Relaxed structures: P63/mmc Ta4AlC3(0001) on Fm-3m Cu(111)

9 cells of Ta4AlC3(0001) on 13 of Cu(111), with [1-210] along [3-41]; the film is strained by −2.7% and −2.7% in the plane and +2.7% along its normal. The learned potential PET-MAD placed the film on the substrate, for up to three pairs of terminations. DFT then relaxed up to 6 Å on each side of the interface, with the rest of the substrate held and the rest of the film rigid, and the same atoms of each slab alone.

The interface (9 Al, 27 C, 78 Cu and 36 Ta atoms), relaxed in r2SCAN+rVV10:
150
Lattice="-2.5239 8.7432 0 -6.3098 -6.5574 0 0 0 35.84" pbc="T T F"
Cu -6.309 -3.648 6.658
Cu -3.785 -3.648 6.658
Cu -7.571 -1.462 6.658
Cu -5.047 -1.462 6.658
Cu -2.523 -1.462 6.658
Cu -6.309 0.724 6.658
Cu -3.785 0.724 6.658
Cu -1.261 0.724 6.658
Cu -7.571 2.909 6.658
Cu -5.047 2.909 6.658
Cu -2.523 2.909 6.658
Cu -3.785 5.095 6.658
Cu -2.523 7.281 6.658
Cu -6.31 -5.106 8.686
Cu -5.048 -2.92 8.686
Cu -6.31 -0.734 8.686
Cu -3.786 -0.734 8.686
Cu -1.262 -0.734 8.686
Cu -7.572 1.452 8.686
Cu -5.048 1.452 8.686
Cu -2.524 1.452 8.686
Cu -6.31 3.638 8.686
Cu -3.786 3.638 8.686
Cu -1.262 3.638 8.686
Cu -5.048 5.823 8.686
Cu -2.524 5.823 8.686
Cu -5.043 -4.369 10.718
Cu -6.305 -2.184 10.718
Cu -3.781 -2.184 10.718
Cu -7.567 0.002 10.718
Cu -5.043 0.002 10.718
Cu -2.519 0.002 10.718
Cu -8.829 2.188 10.718
Cu -6.305 2.188 10.718
Cu -3.781 2.188 10.718
Cu -1.257 2.188 10.718
Cu -5.043 4.374 10.718
Cu -2.519 4.374 10.718
Cu -3.781 6.559 10.718
Cu -6.31 -3.614 12.739
Cu -1.264 0.727 12.748
Cu -2.553 2.926 12.745
Cu -3.794 -3.623 12.796
Cu -7.575 -1.426 12.761
Cu -5.046 -1.423 12.778
Cu -2.528 -1.447 12.808
Cu -6.321 0.746 12.775
Cu -3.81 0.737 12.765
Cu -7.571 2.92 12.758
Cu -5.08 2.929 12.781
Cu -3.796 5.111 12.804
Cu -2.524 7.285 12.79
Cu -6.29 -5.058 14.725
Cu -2.535 1.437 14.738
Cu -1.324 3.679 14.726
Cu -5.088 -2.795 14.815
Cu -6.348 -0.677 14.838
Cu -1.195 -0.735 14.84
Cu -7.557 1.481 14.839
Cu -5.081 1.458 14.841
Cu -3.879 3.601 14.827
Cu -3.767 -0.668 14.883
Cu -6.377 3.687 14.873
Cu -2.544 5.797 14.878
Cu -5.073 5.854 14.878
Cu -1.259 2.204 16.623
Cu -6.079 -6.294 16.884
Cu -5.161 -4.024 16.882
Cu -6.685 -2.065 16.863
Cu -2.229 -0.057 16.918
Cu -3.706 1.869 16.884
Cu -2.786 4.138 16.896
Cu -3.788 -2.043 16.955
Cu -5.157 -0.086 16.961
Cu -7.699 0.137 16.952
Cu -6.183 2.221 16.955
Cu -5.201 4.394 16.956
Cu -3.771 6.47 16.964
Ta -1.365 2.208 19.128
Ta -5.532 -2.151 19.165
Ta -3.484 0.021 19.172
Ta -6.403 0.755 19.191
Ta -4.319 2.952 19.163
Ta -7.229 3.638 19.163
Ta -2.181 5.153 19.169
Ta -5.139 5.853 19.187
Ta -3.043 8.013 19.17
C -6.413 -5.563 20.355
C -4.303 -3.392 20.378
C -7.24 -2.654 20.353
C -2.206 -1.189 20.381
C -5.147 -0.468 20.401
C -8.089 0.269 20.402
C -3.039 1.728 20.363
C -5.981 2.45 20.402
C -3.869 4.639 20.378
Ta -5.992 -3.866 21.677
Ta -3.881 -1.681 21.697
Ta -6.826 -0.959 21.693
Ta -1.779 0.512 21.681
Ta -4.716 1.239 21.69
Ta -7.678 1.97 21.69
Ta -2.611 3.421 21.679
Ta -5.559 4.151 21.692
Ta -3.462 6.339 21.696
C -6.406 0.748 23.049
C -5.566 -2.172 23.052
C -3.46 0.018 23.053
C -1.357 2.205 23.051
C -4.297 2.933 23.052
C -7.247 3.664 23.05
C -2.2 5.116 23.053
C -5.143 5.846 23.058
C -3.042 8.036 23.054
Ta -6.404 -5.566 24.388
Ta -4.3 -3.38 24.388
Ta -7.245 -2.652 24.388
Ta -2.197 -1.194 24.388
Ta -5.141 -0.466 24.388
Ta -8.086 0.263 24.388
Ta -3.038 1.72 24.388
Ta -5.983 2.449 24.388
Ta -3.88 4.634 24.388
C -5.985 -3.866 25.705
C -3.882 -1.68 25.705
C -6.826 -0.951 25.705
C -1.778 0.506 25.705
C -4.723 1.235 25.705
C -7.668 1.963 25.705
C -2.62 3.421 25.705
C -5.564 4.149 25.705
C -3.461 6.335 25.705
Ta -5.567 -2.165 26.957
Ta -3.463 0.021 26.957
Ta -6.408 0.75 26.957
Ta -1.36 2.207 26.957
Ta -4.305 2.936 26.957
Ta -7.249 3.664 26.957
Ta -2.201 5.121 26.957
Ta -5.146 5.85 26.957
Ta -3.043 8.036 26.957
Al -6.402 -5.567 29.188
Al -4.299 -3.381 29.188
Al -7.244 -2.652 29.188
Al -2.196 -1.195 29.188
Al -5.14 -0.467 29.188
Al -8.085 0.262 29.188
Al -3.037 1.719 29.188
Al -5.982 2.448 29.188
Al -3.878 4.634 29.188

The strained slab of P63/mmc Ta4AlC3(0001) alone (9 Al, 27 C and 36 Ta atoms), relaxed in r2SCAN+rVV10:
72
Lattice="-2.5239 8.7432 0 -6.3098 -6.5574 0 0 0 24" pbc="T T F"
Ta -5.6 -2.152 7.028
Ta -3.497 0.033 7.028
Ta -6.441 0.762 7.028
Ta -1.393 2.219 7.028
Ta -4.338 2.948 7.028
Ta -7.282 3.676 7.028
Ta -2.235 5.134 7.028
Ta -5.179 5.862 7.028
Ta -3.076 8.048 7.028
C -6.443 -5.559 8.21
C -4.339 -3.373 8.21
C -7.284 -2.645 8.21
C -2.236 -1.188 8.21
C -5.181 -0.459 8.21
C -8.125 0.27 8.21
C -3.077 1.727 8.21
C -6.022 2.455 8.21
C -3.919 4.641 8.21
Ta -6.023 -3.861 9.528
Ta -3.919 -1.676 9.528
Ta -6.864 -0.947 9.528
Ta -1.816 0.51 9.528
Ta -4.761 1.239 9.528
Ta -7.705 1.967 9.528
Ta -2.657 3.424 9.528
Ta -5.602 4.153 9.528
Ta -3.499 6.339 9.528
C -5.601 -2.161 10.892
C -3.498 0.025 10.892
C -6.443 0.754 10.892
C -1.395 2.211 10.892
C -4.34 2.94 10.892
C -7.284 3.668 10.892
C -2.236 5.125 10.892
C -5.181 5.854 10.892
C -3.078 8.04 10.892
Ta -6.441 -5.559 12.23
Ta -4.338 -3.373 12.23
Ta -7.283 -2.645 12.23
Ta -2.235 -1.188 12.23
Ta -5.18 -0.459 12.23
Ta -8.124 0.27 12.23
Ta -3.076 1.727 12.23
Ta -6.021 2.455 12.23
Ta -3.918 4.641 12.23
C -6.023 -3.859 13.547
C -3.92 -1.673 13.547
C -6.864 -0.944 13.547
C -1.816 0.513 13.547
C -4.761 1.241 13.547
C -7.706 1.97 13.547
C -2.658 3.427 13.547
C -5.602 4.156 13.547
C -3.499 6.342 13.547
Ta -5.605 -2.158 14.798
Ta -3.501 0.028 14.798
Ta -6.446 0.757 14.798
Ta -1.398 2.214 14.798
Ta -4.343 2.942 14.798
Ta -7.287 3.671 14.798
Ta -2.239 5.128 14.798
Ta -5.184 5.857 14.798
Ta -3.081 8.043 14.798
Al -6.44 -5.56 17.029
Al -4.337 -3.374 17.029
Al -7.282 -2.646 17.029
Al -2.234 -1.188 17.029
Al -5.178 -0.46 17.029
Al -8.123 0.269 17.029
Al -3.075 1.726 17.029
Al -6.02 2.455 17.029
Al -3.916 4.64 17.029

The interface (9 Al, 27 C, 78 Cu and 36 Ta atoms), relaxed in r2SCAN+rVV10:
150
Lattice="-2.5239 8.7432 0 -6.3098 -6.5574 0 0 0 35.84" pbc="T T F"
Cu -6.309 -3.648 6.751
Cu -3.785 -3.648 6.751
Cu -7.571 -1.462 6.751
Cu -5.047 -1.462 6.751
Cu -2.523 -1.462 6.751
Cu -6.309 0.724 6.751
Cu -3.785 0.724 6.751
Cu -1.261 0.724 6.751
Cu -7.571 2.909 6.751
Cu -5.047 2.909 6.751
Cu -2.523 2.909 6.751
Cu -3.785 5.095 6.751
Cu -2.523 7.281 6.751
Cu -6.31 -5.106 8.779
Cu -5.048 -2.92 8.779
Cu -6.31 -0.734 8.779
Cu -3.786 -0.734 8.779
Cu -1.262 -0.734 8.779
Cu -7.572 1.452 8.779
Cu -5.048 1.452 8.779
Cu -2.524 1.452 8.779
Cu -6.31 3.638 8.779
Cu -3.786 3.638 8.779
Cu -1.262 3.638 8.779
Cu -5.048 5.823 8.779
Cu -2.524 5.823 8.779
Cu -5.043 -4.369 10.812
Cu -6.305 -2.184 10.812
Cu -3.781 -2.184 10.812
Cu -7.567 0.002 10.812
Cu -5.043 0.002 10.812
Cu -2.519 0.002 10.812
Cu -8.829 2.188 10.812
Cu -6.305 2.188 10.812
Cu -3.781 2.188 10.812
Cu -1.257 2.188 10.812
Cu -5.043 4.374 10.812
Cu -2.519 4.374 10.812
Cu -3.781 6.559 10.812
Cu -6.303 -3.64 12.847
Cu -7.574 -1.439 12.822
Cu -6.311 0.763 12.845
Cu -3.805 5.113 12.849
Cu -3.787 -3.642 12.869
Cu -5.041 -1.442 12.854
Cu -2.535 -1.444 12.891
Cu -1.265 0.74 12.89
Cu -3.789 0.753 12.886
Cu -7.57 2.934 12.868
Cu -5.059 2.934 12.867
Cu -2.534 2.926 12.854
Cu -2.535 7.311 12.859
Cu -6.32 -0.665 14.82
Cu -1.24 3.667 14.826
Cu -2.549 5.836 14.83
Cu -6.287 -5.064 14.931
Cu -5.025 -2.877 14.884
Cu -3.803 -0.668 14.948
Cu -7.597 1.51 14.893
Cu -5.078 1.52 14.93
Cu -2.51 1.497 14.95
Cu -3.804 3.655 14.896
Cu -5.066 5.834 14.934
Cu -1.283 -0.716 14.954
Cu -6.32 3.676 14.981
Cu -6.295 -2.067 16.814
Cu -7.664 0.012 16.823
Cu -2.477 4.342 16.835
Cu -3.778 -2.078 17.009
Cu -0.076 0.023 17.012
Cu -5.162 0.094 16.962
Cu -3.776 2.181 17.011
Cu -1.182 2.276 16.965
Cu -3.795 6.49 16.973
Cu -5.018 -4.221 17.106
Cu -2.542 0.05 17.069
Cu -6.446 2.215 17.114
Cu -5.001 4.329 17.117
Al -5.469 -5.574 19.123
Al -3.466 -3.347 19.124
Al -6.413 -2.797 19.072
Al -1.278 -1.056 19.097
Al -4.165 -0.499 19.095
Al -6.989 0.362 19.076
Al -2.242 1.741 19.093
Al -5.051 2.557 19.125
Al -3.119 4.836 19.076
Ta -5.922 -0.916 21.349
Ta -1.735 3.466 21.35
Ta -5.091 -3.829 21.377
Ta -2.981 -1.639 21.373
Ta -0.879 0.554 21.372
Ta -3.828 1.278 21.374
Ta -6.759 2.01 21.379
Ta -4.671 4.2 21.38
Ta -2.557 6.39 21.351
C -6.779 -4.303 22.598
C -4.666 -2.124 22.597
C -7.611 -1.394 22.581
C -2.563 0.063 22.601
C -5.508 0.782 22.598
C -8.451 1.523 22.597
C -3.406 2.977 22.599
C -6.349 3.707 22.61
C -4.237 5.896 22.599
Ta -5.507 -5.517 23.903
Ta -3.402 -3.333 23.903
Ta -6.35 -2.603 23.893
Ta -1.297 -1.147 23.9
Ta -4.246 -0.422 23.9
Ta -7.189 0.307 23.893
Ta -2.143 1.77 23.9
Ta -5.087 2.494 23.904
Ta -2.981 4.683 23.894
C -5.087 -3.822 25.249
C -2.983 -1.636 25.249
C -5.928 -0.908 25.249
C -0.88 0.55 25.249
C -3.825 1.278 25.249
C -6.769 2.007 25.249
C -1.722 3.464 25.249
C -4.666 4.193 25.249
C -2.563 6.378 25.249
Ta -6.769 -4.306 26.604
Ta -4.665 -2.12 26.604
Ta -7.61 -1.391 26.604
Ta -2.562 0.066 26.604
Ta -5.507 0.795 26.604
Ta -8.451 1.523 26.604
Ta -3.403 2.98 26.604
Ta -6.348 3.709 26.604
Ta -4.245 5.895 26.604
C -5.507 -5.52 27.912
C -3.404 -3.334 27.912
C -6.348 -2.606 27.912
C -1.301 -1.148 27.912
C -4.245 -0.42 27.912
C -7.19 0.309 27.912
C -2.142 1.766 27.912
C -5.086 2.495 27.912
C -2.983 4.68 27.912
Ta -5.088 -3.816 29.16
Ta -2.985 -1.63 29.16
Ta -5.929 -0.902 29.16
Ta -0.881 0.555 29.16
Ta -3.826 1.284 29.16
Ta -6.771 2.013 29.16
Ta -1.723 3.47 29.16
Ta -4.667 4.198 29.16
Ta -2.564 6.384 29.16

The strained slab of P63/mmc Ta4AlC3(0001) alone (9 Al, 27 C and 36 Ta atoms), relaxed in r2SCAN+rVV10:
72
Lattice="-2.5239 8.7432 0 -6.3098 -6.5574 0 0 0 24" pbc="T T F"
Al -5.505 -5.504 6.945
Al -3.402 -3.318 6.945
Al -6.347 -2.589 6.945
Al -1.299 -1.132 6.945
Al -4.243 -0.404 6.945
Al -7.189 0.325 6.945
Al -2.141 1.782 6.945
Al -5.085 2.511 6.945
Al -2.981 4.697 6.945
Ta -5.087 -3.812 9.234
Ta -2.984 -1.627 9.234
Ta -5.928 -0.898 9.234
Ta -0.88 0.559 9.234
Ta -3.825 1.288 9.234
Ta -6.77 2.016 9.234
Ta -1.722 3.474 9.234
Ta -4.666 4.202 9.234
Ta -2.563 6.388 9.234
C -6.771 -4.304 10.468
C -4.668 -2.118 10.468
C -7.612 -1.389 10.468
C -2.564 0.068 10.468
C -5.509 0.796 10.468
C -8.454 1.525 10.468
C -3.406 2.982 10.468
C -6.35 3.711 10.468
C -4.247 5.896 10.468
Ta -5.509 -5.521 11.77
Ta -3.406 -3.335 11.77
Ta -6.351 -2.606 11.77
Ta -1.303 -1.149 11.77
Ta -4.248 -0.42 11.77
Ta -7.192 0.308 11.77
Ta -2.144 1.765 11.77
Ta -5.089 2.494 11.77
Ta -2.986 4.68 11.77
C -5.088 -3.817 13.117
C -2.985 -1.631 13.117
C -5.929 -0.903 13.117
C -0.881 0.555 13.117
C -3.826 1.283 13.117
C -6.771 2.012 13.117
C -1.723 3.469 13.117
C -4.667 4.198 13.117
C -2.564 6.383 13.117
Ta -6.77 -4.301 14.472
Ta -4.666 -2.115 14.472
Ta -7.611 -1.386 14.472
Ta -2.563 0.071 14.472
Ta -5.508 0.8 14.472
Ta -8.452 1.528 14.472
Ta -3.404 2.985 14.472
Ta -6.349 3.714 14.472
Ta -4.246 5.9 14.472
C -5.508 -5.515 15.781
C -3.405 -3.329 15.781
C -6.349 -2.601 15.781
C -1.302 -1.143 15.781
C -4.246 -0.415 15.781
C -7.191 0.314 15.781
C -2.143 1.771 15.781
C -5.088 2.5 15.781
C -2.984 4.685 15.781
Ta -5.089 -3.811 17.028
Ta -2.986 -1.625 17.028
Ta -5.93 -0.897 17.028
Ta -0.883 0.56 17.028
Ta -3.827 1.289 17.028
Ta -6.772 2.018 17.028
Ta -1.724 3.475 17.028
Ta -4.668 4.203 17.028
Ta -2.565 6.389 17.028
